Relaxed structures from a DFT study of these cases:
- the (0001) surface of Pd2Si (P-62m)
- the (10-11) surface of Pd2Si (P-62m)
- the (20-21) surface of Pd2Si (P-62m)
- the (10-10) surface of Pd2Si (P-62m)

They can include metastable forms and reference structures, such as a clean host or a free molecule. Learned potentials proposed many of the starting structures, and made any amorphous part.

A slab (14 Pd and 8 Si atoms), relaxed in rev-vdW-DF2 with the first 6 atoms held:
22
Lattice="3.494 0 0 0 6.5114 0 0 0 27" pbc="T T F"
Pd 0 5.647 11.256
Si 0 3.256 11.639
Pd 1.747 1.281 11.978
Pd 1.747 4.537 13.179
Si 0 0 13.519
Pd 0 2.392 13.902
Si 0 0.155 6.16
Pd 1.747 4.266 6.58
Pd 1.747 1.338 7.502
Si 3.494 3.165 7.77
Pd 0 5.646 8.3
Pd 0 1.721 9.74
Pd 1.747 3.921 9.82
Si 1.747 6.508 9.767
Pd 1.747 0.666 15.338
Si 1.747 3.252 15.391
Pd 0 4.977 15.418
Pd 0 2.391 16.858
Si 0 6.421 17.387
Pd 1.747 4.594 17.655
Pd 1.747 1.01 18.578
Si 0 3.411 18.997

A slab (14 Pd and 6 Si atoms), relaxed in rev-vdW-DF2 with the first 6 atoms held:
20
Lattice="3.494 0 0 0 6.5114 0 0 0 26" pbc="T T F"
Pd 0 5.647 10.917
Si 0 3.256 11.3
Pd 1.747 1.281 11.639
Pd 1.747 4.537 12.84
Si 0 0 13.18
Pd 0 2.392 13.562
Pd 1.747 4.171 6.272
Pd 1.747 1.463 7.296
Si 0 3.186 7.52
Pd 0 5.665 7.911
Si 1.747 6.496 9.352
Pd 0 1.71 9.468
Pd 1.747 3.94 9.478
Pd 1.747 0.685 15.002
Pd 0 4.967 15.011
Si 1.747 3.241 15.128
Pd 0 2.41 16.569
Si 0 6.443 16.959
Pd 1.747 4.72 17.183
Pd 1.747 0.917 18.207

A slab (18 Pd and 9 Si atoms), relaxed in rev-vdW-DF2 with the first 3 atoms held:
27
Lattice="3.494 0 0 0 6.5114 0 0 0 29" pbc="T T F"
Si 1.747 0 13.858
Pd 0 1.728 13.858
Pd 1.747 3.949 13.858
Pd 1.747 4.95 6.184
Si 0 0.073 6.436
Pd 0 2.477 6.646
Pd 1.747 0.73 8.143
Si 1.747 3.269 8.125
Pd 0 4.979 8.347
Pd 0 2.367 9.671
Si 0 0.013 10.139
Pd 1.747 4.433 10.509
Pd 1.747 1.275 11.624
Si 0 3.247 11.968
Pd 0 5.649 12.368
Pd 0 5.65 15.348
Si 0 3.248 15.748
Pd 1.747 1.276 16.092
Pd 1.747 4.436 17.207
Si 0 0.016 17.577
Pd 0 2.37 18.045
Pd 0 4.983 19.369
Pd 1.747 0.734 19.574
Si 1.747 3.273 19.591
Pd 0 2.481 21.07
Si 0 0.077 21.28
Pd 1.747 4.954 21.531

A slab (16 Pd and 9 Si atoms), relaxed in rev-vdW-DF2 with the first 3 atoms held:
25
Lattice="3.494 0 0 0 6.5114 0 0 0 29" pbc="T T F"
Si 1.747 0 13.519
Pd 0 1.728 13.519
Pd 1.747 3.949 13.519
Si 0 0.14 6.226
Pd 0 2.464 6.395
Si 1.747 3.296 7.826
Pd 1.747 0.734 7.889
Pd 0 4.978 7.854
Pd 0 2.415 9.383
Si 0 0.003 9.773
Pd 1.747 4.538 10.1
Pd 1.747 1.278 11.291
Si 0 3.258 11.641
Pd 0 5.645 12.025
Pd 0 5.645 15.013
Si 0 3.258 15.396
Pd 1.747 1.279 15.747
Pd 1.747 4.538 16.939
Si 0 0.003 17.265
Pd 0 2.416 17.655
Pd 1.747 0.735 19.15
Si 1.747 3.297 19.212
Pd 0 4.979 19.184
Pd 0 2.465 20.643
Si 0.001 0.141 20.813

A slab (16 Pd and 7 Si atoms), relaxed in rev-vdW-DF2 with the first 3 atoms held:
23
Lattice="3.494 0 0 0 6.5114 0 0 0 28" pbc="T T F"
Si 1.747 0 13.136
Pd 0 1.728 13.136
Pd 1.747 3.949 13.136
Pd 3.492 2.198 6.215
Si 1.745 3.245 7.433
Pd 3.492 4.925 7.391
Pd 1.745 0.614 7.853
Pd 3.492 2.459 9.028
Si 3.492 6.456 9.358
Pd 1.745 4.565 9.682
Pd 1.746 1.281 10.909
Si 3.493 3.262 11.267
Pd 3.493 5.647 11.639
Pd 0 5.647 14.632
Si 0 3.262 15.005
Pd 1.747 1.28 15.362
Pd 1.748 4.565 16.591
Si 0.001 6.455 16.914
Pd 0.001 2.458 17.244
Pd 1.748 0.612 18.419
Si 1.748 3.244 18.84
Pd 0.001 4.924 18.881
Pd 0.001 2.196 20.057

A slab (20 Pd and 10 Si atoms), relaxed in rev-vdW-DF2 with the first 6 atoms held:
30
Lattice="3.494 0 0 0 6.5114 0 0 0 30" pbc="T T F"
Pd 0 2.392 13.136
Si 0 0 13.519
Pd 1.747 4.537 13.858
Pd 1.747 1.281 15.059
Si 0 3.256 15.398
Pd 0 5.647 15.781
Pd 0 1.539 5.945
Si 1.747 6.382 6.046
Pd 1.748 3.849 6.318
Pd 0 5.629 7.51
Si 0 3.158 7.829
Pd 1.747 1.233 8.225
Pd 1.747 4.557 9.438
Si 0 6.51 9.774
Pd 0 2.402 10.124
Pd 1.747 0.701 11.638
Si 1.747 3.258 11.637
Pd 0 4.983 11.647
Si 1.747 0.002 17.28
Pd 0 1.727 17.27
Pd 1.747 3.957 17.279
Pd 0 5.658 18.793
Si 0 3.255 19.143
Pd 1.747 1.301 19.479
Pd 1.747 4.489 20.692
Si 0.001 6.414 21.088
Pd 0.001 2.373 21.407
Pd 1.748 0.594 22.599
Si 1.748 3.127 22.871
Pd 0.001 4.795 22.972

A slab (16 Pd and 8 Si atoms), relaxed in rev-vdW-DF2 with the first 6 atoms held:
24
Lattice="3.494 0 0 0 6.5114 0 0 0 27" pbc="T T F"
Pd 0 2.392 11.639
Si 0 0 12.022
Pd 1.747 4.537 12.361
Pd 1.747 1.281 13.562
Si 0 3.256 13.902
Pd 0 5.647 14.285
Pd 0 5.804 6.083
Si 0 3.403 6.431
Pd 1.747 1.667 6.57
Pd 1.747 4.554 7.919
Si 0 0.029 8.255
Pd 0 2.387 8.672
Pd 1.747 0.691 10.133
Si 1.747 3.267 10.143
Pd 0 4.993 10.141
Si 1.747 0.011 15.781
Pd 0 1.737 15.782
Pd 1.747 3.946 15.791
Pd 0 5.644 17.253
Si 0 3.285 17.668
Pd 1.747 1.299 18.004
Pd 1.747 4.925 19.354
Si 0 0.148 19.493
Pd 0 2.55 19.84

A slab (27 Pd and 14 Si atoms), relaxed in rev-vdW-DF2 with the first 5 atoms held:
41
Lattice="6.5114 0 0 -3.2557 5.6391 0 0 0 27" pbc="T T F"
Pd 1.728 0 12.988
Pd -0.864 1.497 12.988
Si 3.256 1.88 12.988
Si 0 3.759 12.988
Pd 2.392 4.142 12.988
Pd 1.792 0.001 6.006
Pd 5.614 1.551 6.005
Pd 2.361 4.086 6.005
Si 3.256 1.88 6.297
Si 0 3.759 6.286
Si 0 0 7.64
Pd 1.267 2.202 7.735
Pd -1.981 3.441 7.735
Pd 0.715 5.635 7.735
Pd 1.721 0.001 9.463
Pd 5.65 1.489 9.463
Pd 2.397 4.148 9.463
Si 3.256 1.88 9.571
Si 0 3.759 9.57
Si 0 0 11.229
Pd 1.278 2.216 11.231
Pd -1.976 3.425 11.231
Pd 0.698 5.638 11.231
Si 0 0 14.746
Pd 3.953 0 14.744
Pd 1.279 2.214 14.744
Pd 4.534 3.424 14.744
Si 3.255 1.88 16.405
Si -0.001 3.759 16.405
Pd -0.86 1.491 16.512
Pd 2.394 4.149 16.512
Pd -1.536 5.638 16.512
Pd 3.97 0.003 18.241
Pd 1.271 2.199 18.241
Pd 4.523 3.437 18.241
Si 6.51 0 18.336
Si 3.254 1.88 19.688
Si -0.001 3.759 19.68
Pd -0.896 1.552 19.97
Pd 2.358 4.088 19.97
Pd -1.465 5.638 19.97

A slab (27 Pd and 13 Si atoms), relaxed in rev-vdW-DF2 with the first 4 atoms held:
40
Lattice="6.5114 0 0 -3.2557 5.6391 0 0 0 27" pbc="T T F"
Si 0 0 12.988
Pd 3.949 0 12.988
Pd 1.281 2.219 12.988
Pd -1.975 3.42 12.988
Si 3.255 5.638 6.007
Pd 4.029 0.001 6.102
Pd 1.242 2.148 6.102
Pd 4.495 3.488 6.102
Si 3.255 1.879 7.575
Si 0 3.759 7.571
Pd -0.874 1.513 7.771
Pd 2.381 4.125 7.771
Pd -1.508 5.637 7.771
Si 0 0 9.501
Pd 3.952 0.001 9.515
Pd 1.28 2.215 9.515
Pd 4.534 3.422 9.515
Si 3.256 1.879 11.214
Si 0 3.759 11.214
Pd -0.864 1.497 11.252
Pd 2.391 4.142 11.251
Pd -1.527 5.638 11.252
Pd -0.862 1.499 14.724
Pd 2.389 4.143 14.724
Pd -1.527 5.637 14.725
Si 3.256 1.88 14.757
Si 0 3.76 14.768
Si 0 0 16.475
Pd 3.953 0.009 16.461
Pd 1.286 2.213 16.461
Pd 4.527 3.418 16.461
Pd -0.869 1.516 18.206
Pd 2.378 4.128 18.206
Pd -1.508 5.635 18.205
Si 3.256 1.88 18.393
Si 0 3.76 18.414
Pd 4.03 0.008 19.875
Pd 1.249 2.145 19.875
Pd 4.49 3.487 19.875
Si 0 0 19.969

A slab (27 Pd and 15 Si atoms), relaxed in rev-vdW-DF2 with the first 8 atoms held:
42
Lattice="6.5114 0 0 -3.2557 6.6338 0 0 0 27" pbc="T T F"
Pd 5.23 0.195 11.468
Pd 4.12 2.75 11.94
Si 0 2.424 12.142
Pd -0.694 4.942 12.637
Si 3.256 4.942 12.637
Si 3.256 0.826 13.132
Pd 0.864 0.501 13.334
Pd 1.975 3.056 13.805
Pd 0.953 5.658 6.107
Si 3.363 1.209 6.633
Si 3.246 5.718 6.622
Pd 5.77 1.359 6.753
Pd 4.041 3.53 7.312
Si -0.073 3.79 7.28
Pd -1.215 6.029 7.777
Pd 1.583 2.16 8.055
Pd 1.853 4.917 8.568
Pd 4.105 0.916 9.007
Si 0.015 0.637 9.143
Si 3.237 3.102 9.64
Pd -0.686 3.087 9.651
Si -0.011 5.657 10.243
Pd -2.4 5.303 10.299
Pd 1.933 1.24 10.811
Pd 1.531 4.021 11.182
Pd 1.531 5.863 14.092
Pd 5.189 2.011 14.462
Si -0.01 4.227 15.03
Pd 4.112 4.581 14.974
Si -0.018 0.148 15.633
Pd 2.569 0.163 15.622
Si 3.27 2.613 16.131
Pd 0.849 2.334 16.266
Pd 1.853 4.967 16.705
Pd 4.839 1.09 17.219
Pd -1.216 3.855 17.497
Si -0.073 6.094 17.994
Pd -2.471 6.354 17.962
Pd 2.514 1.891 18.52
Si 0.107 2.041 18.641
Si 3.246 4.166 18.652
Pd 0.953 4.227 19.167

A slab (25 Pd and 15 Si atoms), relaxed in rev-vdW-DF2 with the first 8 atoms held:
40
Lattice="6.5114 0 0 -3.2557 6.6338 0 0 0 26" pbc="T T F"
Pd 5.23 0.195 11.266
Pd 4.12 2.75 11.738
Si 0 2.424 11.94
Pd -0.694 4.942 12.435
Si 3.256 4.942 12.435
Si 3.256 0.826 12.93
Pd 0.864 0.501 13.132
Pd 1.975 3.056 13.604
Si 3.395 1.211 6.459
Si 3.271 5.785 6.546
Pd 5.743 1.371 6.561
Si -0.064 3.738 7.142
Pd 4.041 3.564 7.158
Pd -1.025 5.963 7.487
Pd 1.596 2.106 7.861
Pd 1.775 4.908 8.262
Pd 4.122 0.919 8.812
Si 0.01 0.653 8.99
Si 3.219 3.097 9.43
Pd -0.687 3.056 9.49
Pd -2.41 5.29 10.05
Si -0.012 5.655 10.017
Pd 1.949 1.223 10.612
Pd 1.536 4.025 10.964
Pd 1.536 5.86 13.906
Pd 5.205 2.028 14.258
Pd 4.101 4.594 14.821
Si -0.012 4.229 14.853
Si -0.037 0.154 15.44
Pd 2.569 0.194 15.38
Si 3.266 2.597 15.88
Pd 0.867 2.332 16.058
Pd 1.774 4.976 16.607
Pd 4.851 1.145 17.009
Pd -1.025 3.92 17.383
Si -0.064 6.146 17.729
Pd -2.471 6.32 17.713
Pd 2.487 1.877 18.31
Si 3.269 4.097 18.321
Si 0.14 2.039 18.411

A slab (31 Pd and 16 Si atoms), relaxed in rev-vdW-DF2 with the first 7 atoms held:
47
Lattice="6.5114 0 0 -3.2557 6.6338 0 0 0 28" pbc="T T F"
Si 0 5.62 12.435
Pd -2.392 5.294 12.637
Pd 1.975 1.216 13.109
Pd 1.527 4.022 13.425
Pd 5.23 0.195 13.742
Pd 4.12 2.75 14.213
Si 0 2.424 14.415
Si 0.093 6.084 6.089
Pd 2.457 6.203 6.174
Pd 4.022 1.743 6.749
Si -0.115 1.979 6.705
Pd -1.067 4.209 7.137
Pd 1.55 0.362 7.373
Pd 1.771 3.177 7.799
Si 3.288 5.302 8.297
Pd 0.864 5.751 8.402
Si 3.162 1.288 8.932
Pd 5.832 1.195 9.047
Si -0.034 3.823 9.513
Pd 4.085 3.423 9.575
Pd -1.406 6.024 10.085
Pd 1.51 2.205 10.481
Pd 2.002 5.005 10.813
Pd 4.061 0.903 11.22
Si -0.037 0.59 11.47
Pd -0.726 3.113 11.908
Si 3.259 3.115 11.923
Pd -0.726 4.93 14.942
Si 3.259 4.928 14.927
Si 3.22 0.819 15.38
Pd 0.806 0.506 15.629
Pd 2.002 3.038 16.037
Pd 1.511 5.836 16.369
Pd 5.106 2.016 16.765
Si -0.033 4.217 17.337
Pd 4.086 4.616 17.274
Pd 2.578 0.21 17.803
Si 6.42 0.118 17.918
Pd 0.867 2.288 18.447
Si 3.29 2.737 18.554
Pd 1.773 4.861 19.049
Pd 4.807 1.042 19.476
Pd -1.065 3.828 19.712
Si -0.113 6.058 20.144
Pd -2.487 6.293 20.101
Pd 2.459 1.834 20.676
Si 0.095 1.953 20.76

A slab (29 Pd and 14 Si atoms), relaxed in rev-vdW-DF2 with the first 7 atoms held:
43
Lattice="6.5114 0 0 -3.2557 6.6338 0 0 0 27" pbc="T T F"
Si 0 5.62 11.94
Pd -2.392 5.294 12.142
Pd 1.975 1.216 12.614
Pd 1.527 4.022 12.93
Pd 5.23 0.195 13.246
Pd 4.12 2.75 13.718
Si 0 2.424 13.92
Pd 4.265 1.611 6.306
Si 0.032 2.211 6.517
Pd -1.258 4.206 6.827
Pd 1.492 0.363 6.993
Pd 2.1 3.148 7.278
Pd 0.88 5.665 7.675
Si 3.26 5.293 7.926
Si 3.269 1.169 8.403
Pd 5.839 1.013 8.617
Si 0.049 3.822 8.96
Pd 4.159 3.358 9.21
Pd -1.256 5.943 9.618
Pd 1.538 2.167 9.921
Pd 2.025 4.998 10.233
Pd 4.083 0.9 10.767
Si -0.002 0.614 11.015
Pd -0.672 3.115 11.442
Si 3.252 3.107 11.437
Pd -0.672 4.929 14.418
Si 3.252 4.936 14.423
Si 3.254 0.796 14.846
Pd 0.828 0.51 15.093
Pd 2.025 3.045 15.627
Pd 1.538 5.877 15.939
Pd 5.256 2.101 16.242
Pd 4.16 4.686 16.65
Si 0.05 4.222 16.901
Pd 2.584 0.397 17.243
Si 0.014 0.241 17.457
Si 3.26 2.75 17.934
Pd 0.88 2.378 18.185
Pd 2.1 4.896 18.582
Pd 4.748 1.047 18.867
Pd -1.257 3.837 19.033
Si 0.032 5.833 19.344
Pd -2.246 6.432 19.554

A slab (29 Pd and 12 Si atoms), relaxed in rev-vdW-DF2 with the first 7 atoms held:
41
Lattice="6.5114 0 0 -3.2557 6.6338 0 0 0 27" pbc="T T F"
Si 0 5.62 11.738
Pd -2.392 5.294 11.94
Pd 1.975 1.216 12.412
Pd 1.527 4.022 12.728
Pd 5.23 0.195 13.045
Pd 4.12 2.75 13.517
Si 0 2.424 13.718
Pd 4.186 1.596 6.169
Pd -1.394 4.155 6.653
Pd 1.565 0.337 6.855
Pd 2.061 3.162 7.202
Pd 0.882 5.67 7.476
Si 3.274 5.337 7.729
Si 3.295 1.177 8.24
Pd 5.861 1.105 8.376
Si 0.042 3.664 8.558
Pd 4.161 3.388 9.057
Pd -1.179 5.91 9.46
Pd 1.544 2.143 9.756
Pd 2.007 4.998 10.021
Pd 4.11 0.906 10.563
Si 0.003 0.579 10.757
Si 3.246 3.101 11.25
Pd -0.658 3.085 11.269
Si 3.247 4.942 14.207
Pd -0.657 4.96 14.187
Si 3.26 0.83 14.699
Pd 0.854 0.504 14.894
Pd 2.008 3.045 15.436
Pd 1.545 5.899 15.701
Pd 5.331 2.13 15.997
Pd 4.163 4.654 16.399
Si 0.043 4.377 16.899
Pd 2.606 0.302 17.08
Si 0.04 0.23 17.216
Si 3.275 2.703 17.727
Pd 0.883 2.37 17.98
Pd 2.063 4.877 18.254
Pd 4.822 1.069 18.602
Pd -1.393 3.884 18.804
Pd -2.323 6.443 19.287

A slab (27 Pd and 12 Si atoms), relaxed in rev-vdW-DF2 with the first 7 atoms held:
39
Lattice="6.5114 0 0 -3.2557 6.6338 0 0 0 26" pbc="T T F"
Si 0 5.62 11.266
Pd -2.392 5.294 11.468
Pd 1.975 1.216 11.94
Pd 1.527 4.022 12.256
Pd 5.23 0.195 12.573
Pd 4.12 2.75 13.045
Si 0 2.424 13.247
Pd -1.329 4.208 6.257
Pd 1.558 0.371 6.451
Pd 2.034 3.183 6.772
Pd 0.903 5.738 7.073
Si 3.269 5.371 7.282
Si 3.352 1.271 7.681
Pd 5.819 1.255 7.821
Si 0.044 3.721 8.175
Pd 4.131 3.433 8.607
Pd -1.19 5.938 9.016
Pd 1.546 2.119 9.279
Pd 1.976 4.981 9.588
Pd 4.121 0.905 10.06
Si -0.002 0.56 10.246
Pd -0.658 3.077 10.788
Si 3.242 3.079 10.791
Pd -0.658 4.964 13.727
Si 3.242 4.965 13.722
Si 3.254 0.85 14.266
Pd 0.866 0.504 14.453
Pd 1.975 3.062 14.924
Pd 1.545 5.925 15.233
Pd 5.322 2.106 15.497
Pd 4.129 4.609 15.907
Si 0.043 4.322 16.337
Pd 2.563 0.154 16.692
Si 0.095 0.138 16.832
Si 3.268 2.672 17.232
Pd 0.902 2.304 17.44
Pd 2.03 4.86 17.741
Pd 4.812 1.038 18.062
Pd -1.329 3.835 18.256

A slab (31 Pd and 15 Si atoms), relaxed in rev-vdW-DF2 with the first 8 atoms held:
46
Lattice="6.5114 0 0 -3.2557 6.6338 0 0 0 28" pbc="T T F"
Pd 1.975 4.988 12.256
Pd 4.12 0.909 12.728
Si 0 0.584 12.93
Pd -0.694 3.102 13.425
Si 3.256 3.102 13.425
Si 0 5.62 13.92
Pd -2.392 5.294 14.122
Pd 1.975 1.216 14.594
Pd -1.754 5.15 6.144
Pd 1.898 1.319 6.522
Pd 0.86 3.89 6.881
Si 3.216 3.614 7.085
Si 0.056 6.076 7.363
Pd 2.567 6.065 7.539
Si 0.018 1.905 7.977
Pd 4.152 1.634 8.113
Pd -1.273 4.131 8.701
Pd 1.553 0.287 9.034
Pd 1.993 3.122 9.311
Pd 0.855 5.695 9.726
Si 3.242 5.373 9.981
Si 3.28 1.252 10.443
Pd 5.813 1.27 10.425
Si -0.003 3.779 10.953
Pd 4.112 3.448 11.165
Pd -1.24 5.978 11.654
Pd 1.525 2.165 11.939
Pd 1.525 4.039 14.91
Pd 5.273 0.227 15.197
Pd 4.112 2.757 15.686
Si -0.003 2.425 15.897
Pd -0.699 4.935 16.424
Si 3.28 4.954 16.407
Si 3.242 0.832 16.87
Pd 0.855 0.509 17.126
Pd 1.992 3.083 17.538
Pd 1.553 5.918 17.816
Pd 5.238 2.072 18.148
Pd 4.151 4.568 18.736
Si 0.017 4.297 18.87
Pd 2.566 0.136 19.314
Si 0.057 0.125 19.489
Si 3.215 2.587 19.761
Pd 0.859 2.312 19.966
Pd 1.897 4.883 20.326
Pd 4.757 1.052 20.705

A slab (29 Pd and 15 Si atoms), relaxed in rev-vdW-DF2 with the first 8 atoms held:
44
Lattice="6.5114 0 0 -3.2557 6.6338 0 0 0 28" pbc="T T F"
Pd 1.975 4.988 11.94
Pd 4.12 0.909 12.412
Si 0 0.584 12.614
Pd -0.694 3.102 13.109
Si 3.256 3.102 13.109
Si 0 5.62 13.604
Pd -2.392 5.294 13.806
Pd 1.975 1.216 14.277
Pd 1.963 1.386 6.232
Pd 0.788 3.925 6.576
Si 3.118 3.568 6.788
Si -0.012 6.097 7.074
Pd 2.608 5.974 7.277
Si 0.024 1.936 7.677
Pd 4.198 1.618 7.823
Pd -1.494 4.277 8.137
Pd 1.549 0.349 8.723
Pd 1.956 3.126 9.03
Pd 0.804 5.663 9.409
Si 3.233 5.409 9.667
Si 3.291 1.255 10.132
Pd 5.808 1.252 10.136
Si -0.002 3.778 10.664
Pd 4.135 3.463 10.804
Pd -1.268 5.994 11.33
Pd 1.533 2.165 11.638
Pd 1.533 4.038 14.58
Pd 5.243 0.209 14.887
Pd 4.136 2.74 15.413
Si -0.001 2.425 15.554
Si 3.291 4.948 16.085
Pd -0.703 4.951 16.082
Si 3.233 0.794 16.55
Pd 0.804 0.54 16.808
Pd 1.957 3.077 17.187
Pd 1.55 5.854 17.495
Pd 5.017 1.926 18.081
Pd 4.199 4.586 18.394
Si 0.025 4.268 18.542
Pd 2.609 0.232 18.939
Si -0.012 0.108 19.143
Si 3.117 2.638 19.43
Pd 0.788 2.279 19.643
Pd 1.964 4.818 19.986

A slab (39 Pd and 19 Si atoms), relaxed in rev-vdW-DF2 with the first 10 atoms held:
58
Lattice="6.5114 0 0 -3.2557 8.9794 0 0 0 27" pbc="T T F"
Pd 1.527 1.327 11.553
Pd -1.281 7.553 12.183
Si 0 5.226 12.285
Pd 4.12 4.986 12.583
Pd 4.12 0.387 12.718
Pd -0.694 2.686 12.65
Si 3.256 2.686 12.65
Si 0 0.146 13.016
Pd 1.975 6.799 13.118
Pd 1.527 4.046 13.747
Si 0.039 3.472 6.112
Pd 0.906 5.672 6.097
Pd 0.723 1.198 6.161
Pd 2.589 3.281 6.357
Si 3.084 0.953 6.518
Pd -1.288 7.692 6.64
Pd -1.696 4.912 7.081
Pd 5.036 2.133 7.614
Si 3.276 8.648 7.855
Pd 0.926 8.499 8.137
Si 0.014 6.207 8.205
Pd 2.584 6.158 8.34
Pd 0.818 3.869 8.401
Si 3.293 3.786 8.615
Pd 1.881 1.267 8.762
Pd -1.713 7.528 9.397
Pd -1.283 4.811 9.987
Si -0.04 2.482 10.122
Pd 4.089 2.256 10.343
Si 0.003 8.94 10.431
Pd 2.562 8.961 10.416
Pd 0.846 6.645 10.513
Si 3.24 6.407 10.84
Pd 1.987 4.09 10.937
Pd 1.988 1.283 14.364
Si -0.016 7.945 14.461
Pd -2.41 7.708 14.788
Pd -0.693 5.393 14.884
Si 3.259 5.413 14.87
Pd 4.089 3.118 14.958
Si -0.04 2.891 15.178
Pd 5.228 0.563 15.314
Pd 1.543 6.825 15.903
Pd 1.881 4.106 16.539
Si 3.293 1.588 16.685
Pd 0.818 1.504 16.899
Pd -0.671 8.195 16.96
Si 3.27 8.146 17.096
Pd 4.182 5.853 17.163
Si 0.021 5.703 17.445
Pd 5.037 3.241 17.686
Pd 4.815 0.462 18.22
Pd 1.968 6.66 18.66
Si 3.084 4.42 18.782
Pd 2.589 2.092 18.944
Pd 0.724 4.176 19.14
Si 0.039 1.902 19.189
Pd -2.349 8.68 19.203

A slab (33 Pd and 17 Si atoms), relaxed in rev-vdW-DF2 with the first 10 atoms held:
50
Lattice="6.5114 0 0 -3.2557 8.9794 0 0 0 26" pbc="T T F"
Pd 1.527 1.327 11.12
Pd -1.281 7.553 11.749
Si 0 5.226 11.851
Pd 4.12 4.986 12.149
Pd -0.694 2.686 12.217
Si 3.256 2.686 12.217
Pd 4.12 0.387 12.285
Si 0 0.146 12.583
Pd 1.975 6.799 12.684
Pd 1.527 4.046 13.314
Pd -1.564 7.424 6.342
Pd 4.716 4.592 6.88
Si 3.293 2.387 7.088
Pd 5.604 1.946 7.391
Si 3.181 8.661 7.407
Si 0.03 6.112 7.619
Pd 2.443 6.37 7.582
Pd 0.737 8.595 7.643
Pd 1.161 3.843 7.766
Pd 1.691 1.122 8.295
Si 3.307 4.477 8.712
Pd -1.751 7.39 9.012
Si 0.022 2.48 9.577
Pd -0.971 4.699 9.616
Pd 4.031 2.315 9.826
Si -0.023 8.936 9.93
Pd 5.792 0.018 9.969
Pd 0.89 6.684 10.03
Si 3.209 6.544 10.544
Pd 1.856 4.054 10.565
Pd 1.854 1.318 13.868
Si -0.047 7.802 13.885
Pd -2.365 7.666 14.406
Pd -0.721 5.351 14.466
Si 3.232 5.414 14.504
Pd 4.029 3.053 14.609
Pd 5.542 0.671 14.818
Si 0.022 2.89 14.856
Pd 1.501 6.96 15.422
Si 3.307 0.878 15.715
Pd 1.688 4.247 16.138
Pd 1.164 1.524 16.667
Pd 3.99 5.75 16.791
Si 3.284 8.233 16.819
Pd -0.816 7.975 16.861
Pd -0.911 3.417 17.041
Si -0.078 5.683 17.027
Si 3.288 2.971 17.339
Pd 4.711 0.771 17.553
Pd 1.69 6.917 18.092

A slab (37 Pd and 18 Si atoms), relaxed in rev-vdW-DF2 with the first 13 atoms held:
55
Lattice="6.5114 0 0 -3.2557 8.9794 0 0 0 27" pbc="T T F"
Pd 4.12 2.267 11.418
Si 0 8.947 11.486
Pd 2.562 8.947 11.486
Pd 0.864 6.647 11.553
Si 3.256 6.407 11.851
Pd 1.975 4.08 11.953
Pd 1.527 1.327 12.583
Pd -1.281 7.553 13.212
Si 0 5.226 13.314
Pd 4.12 4.986 13.612
Pd 4.12 0.387 13.747
Pd -0.694 2.686 13.68
Si 3.256 2.686 13.68
Pd 4.851 2.17 6.187
Pd 2.193 8.317 6.802
Si 3.259 6.138 6.954
Pd 0.961 1.201 7.071
Si 0.153 3.437 7.063
Pd 0.894 5.766 7.053
Pd 2.6 3.426 7.271
Si 3.305 0.857 7.394
Pd -1.344 7.571 7.557
Pd -1.639 4.769 8.096
Pd 5.374 2.017 8.916
Si 3.317 8.795 8.874
Si -0.022 6.208 9.242
Pd 0.868 8.463 9.232
Pd 0.845 3.919 9.408
Pd 2.596 6.1 9.399
Si 3.293 3.652 9.625
Pd 2.032 1.363 9.717
Pd -1.729 7.598 10.385
Pd -1.306 4.848 11
Si -0.005 2.535 11.168
Si -0.005 0.119 13.997
Pd 1.951 6.786 14.164
Pd 1.527 4.036 14.78
Pd 2.033 1.292 15.449
Si 0.037 7.983 15.541
Pd -0.659 5.535 15.766
Pd -2.41 7.716 15.757
Pd 4.124 3.171 15.933
Si 3.234 5.427 15.922
Pd 5.375 0.638 16.249
Si 0.061 2.839 16.292
Pd 1.617 6.865 17.069
Pd 1.912 4.064 17.608
Si 3.305 1.799 17.773
Pd -0.656 8.208 17.895
Pd 0.961 1.454 18.094
Pd 4.15 5.868 18.112
Si 3.409 8.197 18.103
Si 0.003 5.497 18.21
Pd -1.063 3.317 18.364
Pd 4.851 0.483 18.977

A slab (41 Pd and 21 Si atoms), relaxed in rev-vdW-DF2 with the first 10 atoms held:
62
Lattice="6.5114 0 0 -3.2557 8.9794 0 0 0 28" pbc="T T F"
Pd -1.728 7.587 11.953
Pd -1.281 4.834 12.583
Si 0 2.507 12.684
Pd 4.12 2.267 12.982
Si 0 8.947 13.05
Pd 2.562 8.947 13.05
Pd 0.864 6.647 13.118
Si 3.256 6.407 13.416
Pd 1.975 4.08 13.517
Pd 1.527 1.327 14.147
Pd 2.112 5.712 6.234
Si 0.12 0.754 6.439
Pd 0.934 3.042 6.437
Si 3.248 3.574 6.393
Pd -2.356 7.512 6.468
Pd 2.636 0.648 6.698
Si -0.008 7.158 6.769
Pd -1.311 4.936 6.931
Pd 4.858 2.148 7.434
Pd 1.836 8.343 7.918
Si 3.279 6.2 8.305
Si -0.017 3.496 8.611
Pd 0.862 5.758 8.646
Pd 0.777 1.146 8.78
Pd 2.571 3.316 8.822
Si 3.296 0.95 8.996
Pd -1.274 7.617 9.133
Pd -1.761 4.87 9.731
Pd 5.159 2.132 10.356
Si 3.25 8.794 10.553
Pd 0.891 8.507 10.751
Pd 0.818 3.91 10.925
Si -0.017 6.217 10.855
Pd 2.563 6.222 10.854
Pd 2.011 1.359 11.309
Si 3.235 3.724 11.258
Si -0.02 5.188 14.841
Pd -1.247 7.554 14.789
Pd -0.693 2.689 15.246
Si 3.24 2.695 15.246
Pd 4.074 5.001 15.175
Pd 4.147 0.404 15.348
Si -0.005 0.117 15.547
Pd 1.902 6.777 15.744
Pd 1.495 4.039 16.367
Pd 1.983 1.291 16.967
Si 0.041 7.959 17.103
Pd -0.684 5.592 17.278
Pd -2.479 7.762 17.32
Pd 4.119 3.151 17.454
Si 3.238 5.412 17.488
Si 0.024 2.706 17.795
Pd 5.092 0.564 18.182
Pd 1.602 6.759 18.666
Pd 1.943 3.97 19.167
Si 3.248 1.748 19.331
Pd -0.62 8.257 19.402
Pd 0.901 1.393 19.632
Si -0.008 5.332 19.706
Pd 4.19 5.863 19.662
Si 3.375 8.152 19.661
Pd -1.144 3.192 19.866
